Relaxed structures from a DFT study of these cases:
- the reaction O-H* + HfI4 → O-HfI3* + HI at a full inhibitor layer of (dimethylamino)trimethylsilane (bound by SiMe3(NMe2) + H* → SiC3H9* + C2H7N; 2.5 per nm²), less one molecule per cell, on amorphous HfO2 with 6.7 OH per nm²
- the reaction HfI4 → HfI4* (between the inhibitors) at a full inhibitor layer of (dimethylamino)trimethylsilane (bound by SiMe3(NMe2) + H* → SiC3H9* + C2H7N; 2.5 per nm²), less one molecule per cell, on amorphous HfO2 with 6.7 OH per nm²
- HfI4 adsorbed on a full inhibitor layer of (dimethylamino)trimethylsilane (bound by SiMe3(NMe2) + H* → SiC3H9* + C2H7N; 2.5 per nm²), less one molecule per cell, on amorphous HfO2 with 6.7 OH per nm²
- the reaction O-[C3H9Si]* + HfI4 → O-HfI3* + [C3H9Si]I at a full inhibitor layer of (dimethylamino)trimethylsilane (bound by SiMe3(NMe2) + H* → SiC3H9* + C2H7N; 2.5 per nm²), less one molecule per cell, on amorphous HfO2 with 6.7 OH per nm²
- HfI4 adsorbed on a full inhibitor layer of (dimethylamino)trimethylsilane (bound by SiMe3(NMe2) + H* → SiC3H9* + C2H7N; 2.5 per nm²) on amorphous HfO2 with 6.7 OH per nm²
- the reaction O-[C3H9Si]* + HfI4 → O-HfI3* + [C3H9Si]I at a full inhibitor layer of (dimethylamino)trimethylsilane (bound by SiMe3(NMe2) + H* → SiC3H9* + C2H7N; 2.5 per nm²) on amorphous HfO2 with 6.7 OH per nm²
- the reaction O-H* + HfI4 → O-HfI3* + HI at a full inhibitor layer of (dimethylamino)trimethylsilane (bound by SiMe3(NMe2) + H* → SiC3H9* + C2H7N; 2.5 per nm²) on amorphous HfO2 with 6.7 OH per nm²

They can include metastable forms and reference structures, such as a clean host or a free molecule. Learned potentials proposed many of the starting structures, and made any amorphous part.

A slab (C9H38Hf29I4O63Si3), relaxed in r2SCAN+rVV10 with the first 49 atoms held:
146
Lattice="11.0452 0 0 -0.3012 10.8186 0 0 0 30" pbc="T T F"
H 3.936 6.808 6
O 4.147 7.473 6.655
H 0.503 1.544 7.021
H 2.618 3.776 7.005
O 1.034 0.885 7.479
O 1.971 3.436 7.627
H 6.892 8.544 7.691
O 1.544 9.102 7.87
O 9.528 8.735 8.066
Hf 3.057 7.979 8.209
H 4.377 10.627 8.22
O 2.018 6.307 8.3
O 4.565 9.685 8.312
O 6.901 8.257 8.61
Hf -0.088 9.996 8.559
O 10.165 4.413 8.75
Hf 2.333 1.742 8.914
O 4.261 1.958 8.916
Hf 1.026 4.792 8.981
H 6.879 6.044 8.958
O 9.872 0.572 9.287
O 6.962 5.309 9.578
O 7.571 2.533 9.751
Hf 8.725 8.243 9.782
O 1.72 0.124 9.932
Hf 5.617 9.168 10.042
O 1.548 3.061 10.13
Hf 8.717 4.309 10.109
O 3.958 7.954 10.117
Hf 5.618 2.347 10.356
O 9.403 6.454 10.389
O 10.53 9.066 10.431
O 5.564 0.263 10.567
Hf 8.797 1.012 10.78
O 7.66 9.826 10.836
O 0.983 5.385 10.872
O 5.046 4.194 10.951
O 6.887 7.56 10.973
O 9.74 2.813 11.216
Hf 6.206 5.764 11.69
O 1.466 8.172 11.661
Hf 0.733 10.249 11.7
Hf -0.152 6.857 11.828
Hf 0.517 3.438 11.92
O 7.726 4.499 11.956
O 4.279 2.079 12.061
O 6.846 1.814 12.203
Hf 3.387 7.977 12.179
O 5.192 9.052 12.168
O 9.955 0.196 12.259
O 0.994 1.493 12.345
O 4.187 6.139 12.352
O 10.279 5.047 12.594
O 2.773 10.188 12.572
Hf 5.197 0.326 12.659
Hf 4.038 3.95 12.815
O 9.389 8.118 12.846
Hf 7.372 8.664 12.779
O 2.058 4.079 13.138
O 6.805 6.845 13.493
O 6.747 10.448 13.505
Hf 7.42 3.182 13.584
O 5.779 4.377 13.643
O 0.418 9.899 13.718
O 0.404 6.849 13.916
Hf 10.745 1.066 13.977
O -0.061 3.15 14.174
O 3.008 8.076 14.245
O 8.82 1.802 14.36
O 4.495 0.004 14.551
O 3.81 2.736 14.631
Hf 10.264 5.137 14.58
Hf 2.247 10.08 14.722
O 6.4 1.875 14.846
O 8.271 4.769 14.784
Hf 10.153 8.616 14.775
O 1.53 1.205 15.034
O 7.827 8.673 15.005
Hf 1.876 3.31 15.059
H 5.536 5.269 15.137
Hf 7.821 0.234 15.18
O 3.211 5.164 15.251
O 9.538 10.515 15.317
Hf 7.527 6.615 15.403
Hf 1.915 6.804 15.375
O 9.541 6.822 15.618
O 0.781 4.989 15.821
O 0.983 8.641 15.834
Hf 4.738 1.521 15.902
O 5.731 5.685 16.03
O 3.345 0.008 16.66
O 6.452 0.336 16.779
H 5.368 8.462 16.951
O 2.721 3.148 17.056
Hf 4.075 4.867 17.081
H 10.849 1.842 17.222
O 5.293 3.126 17.196
O 2.944 6.713 17.205
H 2.654 0.181 17.307
H 6.245 3.277 17.342
H 0.784 0.417 17.497
H 8.632 9.33 17.533
O 7.626 6.875 17.696
H 9.018 0.244 17.859
C 0.513 1.385 17.919
H 2.792 7.145 18.049
H 6.942 7.507 17.965
C 5.292 8.849 17.974
H 4.272 9.241 18.038
I 8.556 3.73 18.076
C 8.264 10.119 18.188
Si 6.41 10.338 18.211
H 0.389 4.464 18.271
Si 1.861 2.587 18.4
H 5.355 8.03 18.69
H 10.999 1.197 18.844
I -0.051 7.636 18.914
O 4.086 5.114 19.036
H 3.47 0.82 19.109
C 1.019 4.071 19.071
H 8.665 9.926 19.181
H 6.037 1.584 19.39
H 1.708 4.858 19.358
Hf 8.737 6.253 19.37
C 3.045 1.726 19.546
C 6.26 0.558 19.691
H 3.876 2.372 19.829
H 0.386 3.841 19.926
H 5.401 0.171 20.24
H 7.105 0.598 20.382
H 2.521 1.424 20.457
H 6.505 4.777 20.5
H 4.399 7.899 20.476
Si 4.101 5.378 20.669
H 2.721 7.395 20.733
C 3.764 7.189 21
I 7.362 7.995 20.988
C 5.723 4.672 21.255
H 5.605 3.595 21.417
H 2.684 3.456 21.517
H 1.806 4.985 21.624
C 2.79 4.524 21.697
I 9.497 4.914 21.685
H 3.859 7.395 22.07
H 6.1 5.106 22.182
H 3.124 4.64 22.735

A slab (C9H38Hf29I4O63Si3), relaxed in r2SCAN+rVV10 with the first 49 atoms held:
146
Lattice="11.0452 0 0 -0.3012 10.8186 0 0 0 30" pbc="T T F"
H 3.936 6.808 6
O 4.147 7.473 6.655
H 0.503 1.544 7.021
H 2.618 3.776 7.005
O 1.034 0.885 7.479
O 1.971 3.436 7.627
H 6.892 8.544 7.691
O 1.544 9.102 7.87
O 9.528 8.735 8.066
Hf 3.057 7.979 8.209
H 4.377 10.627 8.22
O 2.018 6.307 8.3
O 4.565 9.685 8.312
O 6.901 8.257 8.61
Hf -0.088 9.996 8.559
O 10.165 4.413 8.75
Hf 2.333 1.742 8.914
O 4.261 1.958 8.916
Hf 1.026 4.792 8.981
H 6.879 6.044 8.958
O 9.872 0.572 9.287
O 6.962 5.309 9.578
O 7.571 2.533 9.751
Hf 8.725 8.243 9.782
O 1.72 0.124 9.932
Hf 5.617 9.168 10.042
O 1.548 3.061 10.13
Hf 8.717 4.309 10.109
O 3.958 7.954 10.117
Hf 5.618 2.347 10.356
O 9.403 6.454 10.389
O 10.53 9.066 10.431
O 5.564 0.263 10.567
Hf 8.797 1.012 10.78
O 7.66 9.826 10.836
O 0.983 5.385 10.872
O 5.046 4.194 10.951
O 6.887 7.56 10.973
O 9.74 2.813 11.216
Hf 6.206 5.764 11.69
O 1.466 8.172 11.661
Hf 0.733 10.249 11.7
Hf -0.152 6.857 11.828
Hf 0.517 3.438 11.92
O 7.726 4.499 11.956
O 4.279 2.079 12.061
O 6.846 1.814 12.203
Hf 3.387 7.977 12.179
O 5.192 9.052 12.168
O 9.962 0.184 12.265
O 4.173 6.122 12.346
O 0.994 1.493 12.351
Hf 5.183 0.307 12.645
O 10.283 5.044 12.592
O 2.782 10.195 12.569
Hf 4.037 3.956 12.812
O 9.4 8.102 12.803
Hf 7.376 8.685 12.756
O 2.067 4.013 13.153
O 6.738 6.885 13.472
O 6.719 10.461 13.488
Hf 7.482 3.148 13.583
O 5.804 4.314 13.6
O 0.437 9.911 13.732
O 0.389 6.878 13.915
Hf 10.776 1.068 13.995
O -0.066 3.161 14.203
O 2.996 8.104 14.242
O 8.848 1.745 14.323
O 4.501 0 14.553
Hf 10.237 5.158 14.576
O 3.853 2.791 14.84
O 8.292 4.7 14.836
Hf 10.136 8.609 14.752
Hf 2.249 10.08 14.75
O 6.472 1.873 14.912
O 7.917 8.751 14.878
H 5.739 4.888 14.954
O 1.544 1.236 15.077
Hf 1.864 3.345 15.108
O 3.211 5.225 15.148
Hf 7.883 0.154 15.166
Hf 7.457 6.655 15.385
Hf 1.907 6.815 15.372
O 9.602 10.527 15.392
O 9.493 6.84 15.616
O 0.753 5.043 15.815
Hf 4.838 1.45 15.922
O 5.842 5.328 15.876
O 0.984 8.637 15.866
O 3.369 0.005 16.683
O 6.618 0.233 16.835
Hf 4.176 4.861 16.933
O 6.878 7.399 17.123
H 10.421 2.81 17.248
O 2.512 3.49 17.166
O 2.956 6.627 17.207
H 2.72 0.162 17.375
H 0.28 1.295 17.39
O 5.085 2.942 17.418
H 6.335 6.875 17.721
C 0.023 2.222 17.909
H 5.91 3.027 17.906
H 8.361 8.932 17.926
H 2.973 7.157 18.007
H 9.075 10.548 18.175
H 5.076 8.692 18.395
Si 6.614 10.621 18.42
Si 1.52 3.192 18.471
H 0.384 5.38 18.529
C 8.302 9.851 18.513
O 4.912 5.465 18.695
H 10.473 1.958 18.79
C 5.215 9.566 19.034
H 4.287 10.143 19.032
H 7.613 2.122 19.069
C 0.966 4.792 19.242
I 0.93 9.018 19.155
H 2.728 1.188 19.359
C 6.947 1.35 19.474
H 5.949 1.772 19.606
H 1.814 5.401 19.564
H 8.535 9.596 19.551
C 2.528 2.209 19.692
H 7.024 7.563 19.721
H 3.497 2.691 19.837
H 7.764 5.985 19.927
H 0.344 4.601 20.122
H 5.398 9.234 20.059
Si 5.32 5.788 20.251
C 6.98 6.647 20.309
H 3.704 7.689 20.445
H 7.321 1.104 20.473
H 2.033 2.149 20.665
H 6.278 3.58 20.917
C 3.982 6.825 21.053
H 3.083 6.229 21.232
C 5.497 4.244 21.291
H 7.237 6.894 21.344
H 4.573 3.67 21.378
Hf 0.865 9.565 21.759
H 4.318 7.204 22.023
I 10.328 0.605 22.123
H 5.786 4.545 22.303
I 3.206 10.512 22.612
I 0.205 7.347 23.078

A slab (C9H38Hf28O63Si3), relaxed in r2SCAN+rVV10 with the first 49 atoms held:
141
Lattice="11.0452 0 0 -0.3012 10.8186 0 0 0 30" pbc="T T F"
H 3.936 6.808 6
O 4.147 7.473 6.655
H 0.503 1.544 7.021
H 2.618 3.776 7.005
O 1.034 0.885 7.479
O 1.971 3.436 7.627
H 6.892 8.544 7.691
O 1.544 9.102 7.87
O 9.528 8.735 8.066
Hf 3.057 7.979 8.209
H 4.377 10.627 8.22
O 2.018 6.307 8.3
O 4.565 9.685 8.312
O 6.901 8.257 8.61
Hf -0.088 9.996 8.559
O 10.165 4.413 8.75
Hf 2.333 1.742 8.914
O 4.261 1.958 8.916
Hf 1.026 4.792 8.981
H 6.879 6.044 8.958
O 9.872 0.572 9.287
O 6.962 5.309 9.578
O 7.571 2.533 9.751
Hf 8.725 8.243 9.782
O 1.72 0.124 9.932
Hf 5.617 9.168 10.042
O 1.548 3.061 10.13
Hf 8.717 4.309 10.109
O 3.958 7.954 10.117
Hf 5.618 2.347 10.356
O 9.403 6.454 10.389
O 10.53 9.066 10.431
O 5.564 0.263 10.567
Hf 8.797 1.012 10.78
O 7.66 9.826 10.836
O 0.983 5.385 10.872
O 5.046 4.194 10.951
O 6.887 7.56 10.973
O 9.74 2.813 11.216
Hf 6.206 5.764 11.69
O 1.466 8.172 11.661
Hf 0.733 10.249 11.7
Hf -0.152 6.857 11.828
Hf 0.517 3.438 11.92
O 7.726 4.499 11.956
O 4.279 2.079 12.061
O 6.846 1.814 12.203
Hf 3.387 7.977 12.179
O 5.192 9.052 12.168
O 9.961 0.183 12.264
O 4.171 6.122 12.344
O 0.994 1.492 12.352
Hf 5.178 0.305 12.641
O 10.286 5.045 12.594
O 2.783 10.193 12.567
Hf 4.036 3.958 12.808
O 9.402 8.102 12.804
Hf 7.377 8.689 12.757
O 2.067 4.005 13.153
O 6.737 6.888 13.47
O 6.711 10.462 13.497
Hf 7.488 3.147 13.581
O 5.808 4.312 13.585
O 0.437 9.913 13.734
O 0.39 6.882 13.919
Hf 10.776 1.069 13.994
O -0.067 3.162 14.204
O 2.997 8.108 14.247
O 8.849 1.741 14.313
O 4.494 0.02 14.55
Hf 10.241 5.16 14.579
O 8.298 4.695 14.832
Hf 10.138 8.611 14.755
Hf 2.246 10.082 14.756
O 6.484 1.889 14.938
O 3.862 2.806 14.85
H 5.748 4.881 14.918
O 7.926 8.756 14.873
O 1.543 1.241 15.081
Hf 1.862 3.343 15.109
O 3.21 5.234 15.134
Hf 7.886 0.154 15.171
Hf 7.458 6.651 15.379
Hf 1.901 6.827 15.384
O 9.605 10.532 15.398
O 9.492 6.839 15.62
O 0.761 5.045 15.817
O 5.849 5.312 15.845
Hf 4.841 1.453 15.926
O 0.987 8.644 15.871
O 3.377 0.001 16.677
O 6.617 0.216 16.837
Hf 4.182 4.852 16.894
O 6.86 7.396 17.1
H 10.995 1.655 17.243
O 2.526 3.456 17.166
O 2.944 6.595 17.219
H 2.757 0.138 17.398
H 10.359 3.314 17.376
O 5.084 2.942 17.451
H 6.194 6.951 17.643
H 5.968 3.023 17.826
C 10.92 2.533 17.894
H 4.811 8.739 17.853
H 8.386 8.848 17.905
H 3.062 7.136 18.003
H 7.614 3.793 18.204
H 8.974 10.497 18.243
Si 6.515 10.429 18.385
Si 1.556 3.109 18.475
H 8.21 5.409 18.507
C 8.24 9.732 18.522
O 5.032 5.612 18.562
C 5.069 9.309 18.746
H 10.331 2.235 18.767
H 0.917 5.439 18.946
C 7.698 4.562 18.977
H 4.204 9.914 19.029
H 1.895 0.743 19.205
H 3.414 1.656 19.279
C 2.338 1.713 19.456
H 7.555 1.745 19.453
C 1.403 4.644 19.517
C 6.75 1.023 19.607
H 5.8 1.557 19.582
H 5.278 8.613 19.558
H 8.45 9.457 19.56
Si 6.103 5.215 19.739
H 8.361 4.168 19.752
H 2.381 5.009 19.842
H 7.144 7.436 20.121
H 4.724 3.238 20.378
H 0.806 4.45 20.412
H 2.188 1.854 20.529
H 6.864 0.624 20.62
C 6.635 6.697 20.742
C 5.277 4.012 20.91
H 5.796 7.182 21.247
H 4.563 4.553 21.538
H 7.339 6.373 21.515
H 5.993 3.518 21.571

A slab (C9H38Hf29I4O63Si3), relaxed in r2SCAN+rVV10 with the first 49 atoms held:
146
Lattice="11.0452 0 0 -0.3012 10.8186 0 0 0 30" pbc="T T F"
H 3.936 6.808 6
O 4.147 7.473 6.655
H 0.503 1.544 7.021
H 2.618 3.776 7.005
O 1.034 0.885 7.479
O 1.971 3.436 7.627
H 6.892 8.544 7.691
O 1.544 9.102 7.87
O 9.528 8.735 8.066
Hf 3.057 7.979 8.209
H 4.377 10.627 8.22
O 2.018 6.307 8.3
O 4.565 9.685 8.312
O 6.901 8.257 8.61
Hf -0.088 9.996 8.559
O 10.165 4.413 8.75
Hf 2.333 1.742 8.914
O 4.261 1.958 8.916
Hf 1.026 4.792 8.981
H 6.879 6.044 8.958
O 9.872 0.572 9.287
O 6.962 5.309 9.578
O 7.571 2.533 9.751
Hf 8.725 8.243 9.782
O 1.72 0.124 9.932
Hf 5.617 9.168 10.042
O 1.548 3.061 10.13
Hf 8.717 4.309 10.109
O 3.958 7.954 10.117
Hf 5.618 2.347 10.356
O 9.403 6.454 10.389
O 10.53 9.066 10.431
O 5.564 0.263 10.567
Hf 8.797 1.012 10.78
O 7.66 9.826 10.836
O 0.983 5.385 10.872
O 5.046 4.194 10.951
O 6.887 7.56 10.973
O 9.74 2.813 11.216
Hf 6.206 5.764 11.69
O 1.466 8.172 11.661
Hf 0.733 10.249 11.7
Hf -0.152 6.857 11.828
Hf 0.517 3.438 11.92
O 7.726 4.499 11.956
O 4.279 2.079 12.061
O 6.846 1.814 12.203
Hf 3.387 7.977 12.179
O 5.192 9.052 12.168
O 9.952 0.187 12.262
O 0.986 1.492 12.347
O 4.167 6.127 12.34
O 10.296 5.039 12.598
O 2.771 10.199 12.574
Hf 5.183 0.314 12.658
Hf 4.034 3.951 12.821
Hf 7.377 8.669 12.773
O 9.4 8.084 12.862
O 2.055 4.051 13.15
O 6.715 6.895 13.471
O 6.736 10.434 13.537
Hf 7.434 3.181 13.572
O 5.787 4.366 13.63
O 0.409 9.902 13.721
Hf 10.757 1.068 13.982
O 0.348 6.848 13.952
O -0.055 3.158 14.203
O 3.03 8.081 14.229
O 8.838 1.807 14.329
O 4.504 0.012 14.556
Hf 10.279 5.105 14.587
O 3.831 2.734 14.682
O 8.277 4.867 14.697
Hf 2.251 10.097 14.738
Hf 10.181 8.617 14.789
O 6.448 1.892 14.882
O 1.541 1.208 15.032
H 5.549 5.202 15.047
O 7.927 8.645 14.964
Hf 1.901 3.318 15.095
Hf 7.846 0.247 15.188
O 3.23 5.172 15.199
Hf 1.947 6.788 15.349
Hf 7.473 6.644 15.391
O 9.56 10.525 15.351
O 0.798 5.002 15.829
O 1.023 8.649 15.785
Hf 4.789 1.508 15.926
O 5.726 5.647 15.934
O 9.62 6.775 15.903
O 3.364 0.051 16.673
O 6.49 0.284 16.782
H 5.12 8.507 16.761
H 10.931 1.856 17.094
O 2.683 3.287 17.121
Hf 4.125 4.904 17.077
O 5.288 3.11 17.235
O 2.862 6.64 17.204
H 2.717 0.185 17.373
H 6.235 3.255 17.409
O 7.559 6.949 17.445
H 8.5 9.376 17.564
H 0.896 0.57 17.715
I 8.748 3.673 17.729
C 5.119 8.72 17.836
C 0.495 1.558 17.947
H 2.65 7.113 18.017
Hf 9.226 6.437 18.069
H 4.09 8.969 18.102
H 0.487 4.84 18.219
Si 6.22 10.178 18.188
H 5.417 7.816 18.361
C 8.023 9.824 18.437
Si 1.767 2.818 18.466
H 8.557 10.75 18.673
H 10.86 1.433 18.796
I 0.256 8.282 18.824
O 4.348 5.261 18.982
C 0.984 4.384 19.081
H 8.171 9.15 19.285
H 3.204 1.029 19.376
H 5.881 1.43 19.414
H 1.736 5.088 19.431
C 5.962 0.368 19.655
C 2.876 2.015 19.713
H 3.767 2.608 19.917
H 0.261 4.225 19.881
H 5.005 0.04 20.063
H 6.079 7.473 20.405
H 6.705 0.278 20.452
H 6.584 3.961 20.468
Si 4.593 5.46 20.609
H 2.334 1.867 20.651
H 4.385 7.915 20.695
H 10.409 9.848 20.714
I 8.793 6.227 20.801
C 5.175 7.202 20.948
C 5.782 4.139 21.187
H 5.26 3.194 21.359
H 2.268 6.029 21.375
H 2.554 4.289 21.515
C 3.02 5.271 21.605
I 10.258 0.238 21.728
H 5.391 7.314 22.014
H 6.254 4.425 22.13
H 3.293 5.402 22.658

A slab (C9H37Hf29I3O63Si3), relaxed in r2SCAN+rVV10 with the first 49 atoms held:
144
Lattice="11.0452 0 0 -0.3012 10.8186 0 0 0 30" pbc="T T F"
H 3.936 6.808 6
O 4.147 7.473 6.655
H 0.503 1.544 7.021
H 2.618 3.776 7.005
O 1.034 0.885 7.479
O 1.971 3.436 7.627
H 6.892 8.544 7.691
O 1.544 9.102 7.87
O 9.528 8.735 8.066
Hf 3.057 7.979 8.209
H 4.377 10.627 8.22
O 2.018 6.307 8.3
O 4.565 9.685 8.312
O 6.901 8.257 8.61
Hf -0.088 9.996 8.559
O 10.165 4.413 8.75
Hf 2.333 1.742 8.914
O 4.261 1.958 8.916
Hf 1.026 4.792 8.981
H 6.879 6.044 8.958
O 9.872 0.572 9.287
O 6.962 5.309 9.578
O 7.571 2.533 9.751
Hf 8.725 8.243 9.782
O 1.72 0.124 9.932
Hf 5.617 9.168 10.042
O 1.548 3.061 10.13
Hf 8.717 4.309 10.109
O 3.958 7.954 10.117
Hf 5.618 2.347 10.356
O 9.403 6.454 10.389
O 10.53 9.066 10.431
O 5.564 0.263 10.567
Hf 8.797 1.012 10.78
O 7.66 9.826 10.836
O 0.983 5.385 10.872
O 5.046 4.194 10.951
O 6.887 7.56 10.973
O 9.74 2.813 11.216
Hf 6.206 5.764 11.69
O 1.466 8.172 11.661
Hf 0.733 10.249 11.7
Hf -0.152 6.857 11.828
Hf 0.517 3.438 11.92
O 7.726 4.499 11.956
O 4.279 2.079 12.061
O 6.846 1.814 12.203
Hf 3.387 7.977 12.179
O 5.192 9.052 12.168
O 9.956 0.186 12.259
O 0.99 1.49 12.347
O 4.167 6.127 12.338
O 10.294 5.038 12.591
O 2.771 10.199 12.574
Hf 5.182 0.312 12.657
Hf 4.034 3.952 12.821
Hf 7.378 8.665 12.777
O 9.4 8.085 12.863
O 2.056 4.052 13.149
O 6.716 6.896 13.476
O 6.735 10.432 13.542
Hf 7.436 3.183 13.57
O 5.786 4.365 13.63
O 0.409 9.902 13.724
O 0.348 6.847 13.947
Hf 10.759 1.066 13.981
O -0.053 3.155 14.193
O 3.031 8.085 14.229
O 8.84 1.804 14.314
O 4.501 0.016 14.555
Hf 10.275 5.102 14.579
O 3.831 2.738 14.692
O 8.272 4.871 14.684
Hf 2.251 10.095 14.74
Hf 10.181 8.615 14.795
O 6.455 1.899 14.892
O 1.536 1.209 15.043
H 5.567 5.183 15.049
O 7.934 8.644 14.971
Hf 1.9 3.315 15.095
Hf 7.851 0.252 15.187
O 3.236 5.179 15.194
Hf 1.942 6.785 15.342
Hf 7.481 6.643 15.404
O 9.562 10.527 15.356
O 0.798 4.997 15.815
O 1.027 8.648 15.785
Hf 4.796 1.507 15.928
O 5.738 5.627 15.94
O 9.626 6.76 15.888
H 5.309 8.425 16.488
O 3.37 0.056 16.68
O 6.489 0.272 16.775
O 2.664 3.303 17.13
Hf 4.121 4.907 17.07
H 10.952 1.782 17.159
O 2.807 6.609 17.214
O 5.266 3.101 17.255
H 2.733 0.194 17.388
H 6.212 3.247 17.436
O 7.6 6.927 17.458
C 5.161 8.602 17.561
I 8.743 3.609 17.651
H 4.104 8.838 17.683
H 8.55 9.521 17.723
H 0.968 0.573 17.843
C 0.523 1.552 18.027
H 2.55 7.068 18.023
H 0.461 4.889 18.122
Hf 9.262 6.381 18.067
H 5.392 7.688 18.1
Si 6.145 10.077 18.119
Si 1.744 2.884 18.487
C 7.93 9.849 18.559
I 0.173 8.284 18.83
H 10.885 1.43 18.874
H 8.337 10.802 18.912
C 0.919 4.458 19.018
O 4.364 5.295 18.967
H 1.65 5.175 19.387
H 8.061 9.125 19.367
H 5.734 1.193 19.517
C 5.629 0.106 19.558
H 3.069 1.157 19.644
H 4.27 10.681 19.633
C 2.839 2.208 19.818
H 0.168 4.308 19.794
H 3.779 2.752 19.898
H 6.17 7.495 20.193
H 4.514 8.076 20.463
H 5.801 10.587 20.484
Si 4.561 5.619 20.578
H 6.425 3.967 20.654
H 2.327 2.266 20.782
I 8.788 6.064 20.788
C 5.261 7.338 20.772
H 2.237 6.391 21.152
C 5.624 4.276 21.326
H 2.428 4.671 21.516
C 2.939 5.635 21.511
H 5.022 3.399 21.574
H 5.501 7.53 21.821
H 6.094 4.621 22.25
H 3.168 5.882 22.553

A slab (C6H29Hf29I3O63Si2), relaxed in r2SCAN+rVV10 with the first 49 atoms held:
132
Lattice="11.0452 0 0 -0.3012 10.8186 0 0 0 30" pbc="T T F"
H 3.936 6.808 6
O 4.147 7.473 6.655
H 0.503 1.544 7.021
H 2.618 3.776 7.005
O 1.034 0.885 7.479
O 1.971 3.436 7.627
H 6.892 8.544 7.691
O 1.544 9.102 7.87
O 9.528 8.735 8.066
Hf 3.057 7.979 8.209
H 4.377 10.627 8.22
O 2.018 6.307 8.3
O 4.565 9.685 8.312
O 6.901 8.257 8.61
Hf -0.088 9.996 8.559
O 10.165 4.413 8.75
Hf 2.333 1.742 8.914
O 4.261 1.958 8.916
Hf 1.026 4.792 8.981
H 6.879 6.044 8.958
O 9.872 0.572 9.287
O 6.962 5.309 9.578
O 7.571 2.533 9.751
Hf 8.725 8.243 9.782
O 1.72 0.124 9.932
Hf 5.617 9.168 10.042
O 1.548 3.061 10.13
Hf 8.717 4.309 10.109
O 3.958 7.954 10.117
Hf 5.618 2.347 10.356
O 9.403 6.454 10.389
O 10.53 9.066 10.431
O 5.564 0.263 10.567
Hf 8.797 1.012 10.78
O 7.66 9.826 10.836
O 0.983 5.385 10.872
O 5.046 4.194 10.951
O 6.887 7.56 10.973
O 9.74 2.813 11.216
Hf 6.206 5.764 11.69
O 1.466 8.172 11.661
Hf 0.733 10.249 11.7
Hf -0.152 6.857 11.828
Hf 0.517 3.438 11.92
O 7.726 4.499 11.956
O 4.279 2.079 12.061
O 6.846 1.814 12.203
Hf 3.387 7.977 12.179
O 5.192 9.052 12.168
O 9.964 0.179 12.262
O 0.995 1.491 12.343
O 4.181 6.122 12.35
Hf 5.176 0.307 12.642
O 10.288 5.046 12.599
O 2.786 10.192 12.567
Hf 7.38 8.699 12.75
Hf 4.044 3.957 12.815
O 9.399 8.106 12.797
O 2.074 4.002 13.15
O 6.748 6.887 13.476
O 6.713 10.469 13.476
Hf 7.49 3.149 13.581
O 5.809 4.31 13.608
O 0.441 9.907 13.731
O 0.37 6.89 13.929
Hf 10.785 1.067 13.987
O -0.062 3.161 14.198
O 2.988 8.099 14.242
O 8.86 1.748 14.296
O 4.504 0.009 14.553
Hf 10.222 5.163 14.584
O 8.291 4.679 14.834
Hf 10.131 8.607 14.752
Hf 2.251 10.078 14.759
O 6.487 1.873 14.933
O 3.866 2.798 14.86
O 7.919 8.776 14.862
H 5.795 4.799 15.005
Hf 7.899 0.166 15.147
O 1.56 1.232 15.062
Hf 1.856 3.339 15.104
O 3.21 5.228 15.138
Hf 7.4 6.666 15.378
Hf 1.894 6.828 15.39
O 9.614 10.534 15.384
O 9.44 6.844 15.619
O 0.753 5.048 15.81
Hf 4.845 1.448 15.931
O 5.879 5.249 15.922
O 0.98 8.639 15.874
O 3.099 10.797 16.682
O 6.704 0.202 16.856
Hf 4.149 4.832 16.898
O 6.533 7.529 16.941
H 6.486 8.486 16.998
H 0.085 1.449 17.174
H 10.369 3.059 17.186
O 2.516 3.447 17.153
O 2.956 6.601 17.211
H 2.807 0.086 17.431
O 5.093 2.93 17.429
C 10.961 2.349 17.772
H 5.943 3.044 17.868
H 2.955 7.086 18.041
H 9.287 10.438 17.951
H 8.384 8.922 18.11
Si 1.505 3.077 18.436
Si 7.186 0.067 18.457
H 7.932 2.459 18.459
C 8.489 9.936 18.505
H 10.35 2.056 18.631
H 0.683 5.376 18.727
O 4.692 5.333 18.809
H 5.341 9.03 18.938
H 2.09 0.77 19.193
C 7.474 1.772 19.179
H 4.593 10.581 19.327
C 1.128 4.626 19.385
C 5.529 10.016 19.371
C 2.339 1.789 19.504
H 3.425 1.903 19.495
H 8.82 9.84 19.543
H 6.554 2.215 19.57
H 2.019 5.062 19.842
H 8.161 1.708 20.028
H 0.419 4.421 20.192
H 5.781 9.875 20.425
H 2.013 1.883 20.543
Hf 5.158 5.774 20.534
I 7.744 6.544 20.55
I 3.345 7.636 21.312
I 4.867 3.549 22.041

A molecule (C3H9ISi), relaxed in r2SCAN+rVV10:
14
C3H9ISi
Si 0.104 -0.117 0.348
C -0.755 -1.541 -0.489
H -0.093 -2.402 -0.585
H -1.638 -1.853 0.07
H -1.075 -1.243 -1.492
C 1.651 0.372 -0.564
H 1.396 0.712 -1.572
H 2.34 -0.469 -0.654
H 2.172 1.183 -0.054
C -1.042 1.333 0.566
H -1.36 1.705 -0.412
H -0.55 2.149 1.097
H -1.933 1.052 1.129
I 0.782 -0.88 2.61
